Relaxed surfaces of WO3 (P21/c)

Miller indices refer to the conventional cell with roughly a = 5.3 Å, b = 5.2 Å, c = 7.7 Å, beta = 91.3°. A slab's termination, or an adsorbate's site, needn't be the most stable one. Unless it was free, the lattice is the bulk crystal's, which may come from another functional.

A (001) slab (24 O and 8 W atoms), relaxed in r2SCAN+U:
32
Lattice="5.1935 0 0 0 5.2831 0 0 0 30.2989" pbc="T T F"
O 4.16 3.876 7.147
W 3.902 3.869 8.812
O 2.69 2.408 8.944
O 2.494 5.123 8.937
O 5.145 0.009 9.302
O 0.136 2.62 9.312
W 1.337 1.227 9.569
O 3.62 3.848 11.158
O 1.61 1.205 11.272
W 3.934 3.799 12.867
O 4.999 2.296 12.957
O 0.143 4.985 12.971
O 2.398 2.681 13.387
O 2.736 5.282 13.401
W 1.333 1.179 13.496
O 4.191 3.756 15.096
O 1.002 1.15 15.203
W 3.86 3.726 16.803
O 2.796 2.224 16.912
O 2.457 4.907 16.898
O 0.194 2.609 17.342
O 5.05 5.203 17.328
W 1.26 1.106 17.432
O 3.584 3.701 19.027
O 1.574 1.057 19.141
W 3.856 3.678 20.73
O 5.057 2.285 20.986
O 0.049 4.896 20.997
O 2.504 2.498 21.354
O 2.7 5.066 21.362
W 1.291 1.036 21.487
O 1.034 1.03 23.152

A (102) slab (48 O and 16 W atoms), relaxed in r2SCAN+U:
64
Lattice="5.1935 0 0 0 13.2465 0 0 0 26.4794" pbc="T T F"
O 1.576 6.32 6.812
O 1.02 12.943 6.812
O 4.291 3.875 7.922
O 3.499 10.498 7.922
O 2.933 1.439 8.103
O 4.857 8.062 8.103
W 1.466 0.365 8.307
W 1.13 6.988 8.307
O 0.165 1.454 8.91
O 2.432 8.077 8.91
W 3.907 2.789 9.156
W 3.884 9.412 9.156
O 0.885 5.692 9.505
O 1.712 12.315 9.505
O 2.356 3.499 9.832
O 0.24 10.123 9.832
O 4.983 3.497 10.537
O 2.807 10.12 10.537
O 3.474 1.232 10.884
O 4.316 7.856 10.884
W 1.282 4.462 11.176
W 1.315 11.085 11.176
O 2.821 5.618 11.374
O 4.969 12.241 11.374
O 0.213 5.64 12.094
O 2.384 12.264 12.094
W 3.911 0.252 12.252
W 3.879 6.876 12.252
O 1.684 3.382 12.499
O 0.912 10.005 12.499
O 0.158 1.195 12.906
O 2.439 7.818 12.906
O 2.755 1.139 13.574
O 5.035 7.762 13.574
O 3.509 5.575 13.98
O 4.281 12.199 13.98
W 1.314 2.081 14.227
W 1.282 8.705 14.227
O 4.981 3.317 14.386
O 2.809 9.94 14.386
O 2.373 3.339 15.105
O 0.224 9.963 15.105
W 3.911 4.496 15.303
W 3.879 11.119 15.303
O 0.877 1.101 15.596
O 1.72 7.725 15.596
O 0.21 5.46 15.942
O 2.386 12.084 15.942
O 2.837 5.458 16.647
O 4.953 12.081 16.647
O 4.308 3.265 16.975
O 3.482 9.888 16.975
W 1.287 6.168 17.323
W 1.31 12.792 17.323
O 2.761 0.88 17.57
O 5.029 7.503 17.57
W 4.063 1.969 18.173
W 3.727 8.592 18.173
O 0.337 0.895 18.376
O 2.26 7.518 18.376
O 0.903 5.082 18.558
O 1.694 11.706 18.558
O 3.617 2.637 19.667
O 4.173 9.26 19.667

A (012) slab (48 O and 16 W atoms), relaxed in r2SCAN+U:
64
Lattice="5.2831 0 0 -0.1889 12.9494 0 0 0 27.3432" pbc="T T F"
O 1.178 2.434 7.015
O 1.454 9.104 7.24
O 3.871 11.537 8.035
O 3.986 4.628 8.521
O 4.886 7.326 8.536
W 1.438 1.966 8.625
W 1.18 8.227 8.665
O 3.024 1.09 8.775
O 2.426 6.919 8.849
O 0.214 0.744 9.143
W 3.802 12.448 9.453
W 3.942 5.938 9.588
O 1.365 3.4 9.689
O 1.206 9.325 10.06
O 2.236 11.811 10.225
O 4.925 11.453 10.538
O 0.217 5.639 10.576
O 2.823 5.256 10.91
O 3.877 7.755 11.118
O 3.936 0.797 11.457
W 1.182 10.873 11.546
W 1.262 4.352 11.57
O 5.004 3.289 11.818
O 2.367 2.935 12.135
O 2.73 10.018 12.159
O 0.064 9.674 12.452
W 3.918 1.995 12.705
W 3.822 8.525 12.673
O 1.152 12.167 12.726
O 1.197 5.212 13.093
O 2.277 7.687 13.364
O 4.93 7.342 13.646
O 0.165 1.442 13.698
O 2.817 1.096 13.979
O 3.897 3.572 14.25
W 1.176 6.789 14.638
O 3.753 9.567 14.617
W 1.272 0.259 14.67
O 4.842 12.059 14.891
O 2.727 5.849 15.209
O 2.176 11.716 15.184
O 0.09 5.494 15.525
W 3.833 4.432 15.774
W 3.723 10.86 15.797
O 1.158 7.986 15.887
O 1.218 1.028 16.225
O 2.271 3.528 16.433
O 4.877 3.145 16.767
O -0.019 10.281 16.805
O 2.669 9.922 17.118
O 3.7 12.408 17.283
O 3.73 5.383 17.654
W 1.152 2.846 17.755
W 1.103 9.286 17.89
O 4.88 8.04 18.2
O 2.668 1.865 18.494
O 2.07 7.694 18.568
W 3.914 0.557 18.679
W 3.657 6.818 18.718
O 0.209 1.457 18.807
O 1.109 4.156 18.822
O 1.034 10.196 19.308
O 3.451 12.629 20.104
O 3.916 6.35 20.328

A (110) slab (36 O and 12 W atoms), relaxed in r2SCAN+U:
48
Lattice="7.4083 0 0 -0.1347 7.7342 0 0 0 25.8646" pbc="T T F"
O 7.257 1.756 6.982
O 3.835 2.061 6.983
W -0.029 1.692 8.662
W 3.712 2.125 8.662
O 5.48 5.771 8.735
O -0.054 3.866 8.82
O 3.612 7.685 8.82
O 1.842 1.905 8.871
O 3.655 3.953 8.933
O 1.775 5.78 8.874
O -0.113 7.599 8.933
O 5.546 1.913 9.126
W -0.091 5.604 9.241
W 3.647 5.947 9.241
O 3.569 1.753 10.955
O 0.114 2.063 10.955
O 7.234 5.608 10.963
O 3.73 5.943 10.963
W 3.677 1.693 12.684
W 0.005 2.112 12.684
O 3.755 3.807 12.837
O 1.782 5.673 12.776
O 0.002 7.733 12.837
O 5.555 1.805 12.861
O 7.286 3.864 13.028
O 5.486 5.865 13.004
O 3.497 7.672 13.028
O 1.85 1.998 13.088
W 3.628 5.559 13.181
W -0.044 5.978 13.181
O 7.311 1.728 14.902
O 3.807 2.062 14.902
O 3.519 5.608 14.91
O 0.063 5.918 14.91
W -0.014 1.724 16.623
W 3.724 2.066 16.623
O 5.495 5.758 16.739
O 3.746 0.072 16.931
O -0.022 3.718 16.932
O 1.857 1.891 16.991
O 3.687 3.805 17.045
O 1.791 5.766 16.993
O -0.114 7.72 17.045
O 5.561 1.899 17.13
W -0.08 5.545 17.202
W 3.662 5.979 17.203
O 7.206 5.61 18.882
O 3.784 5.915 18.882
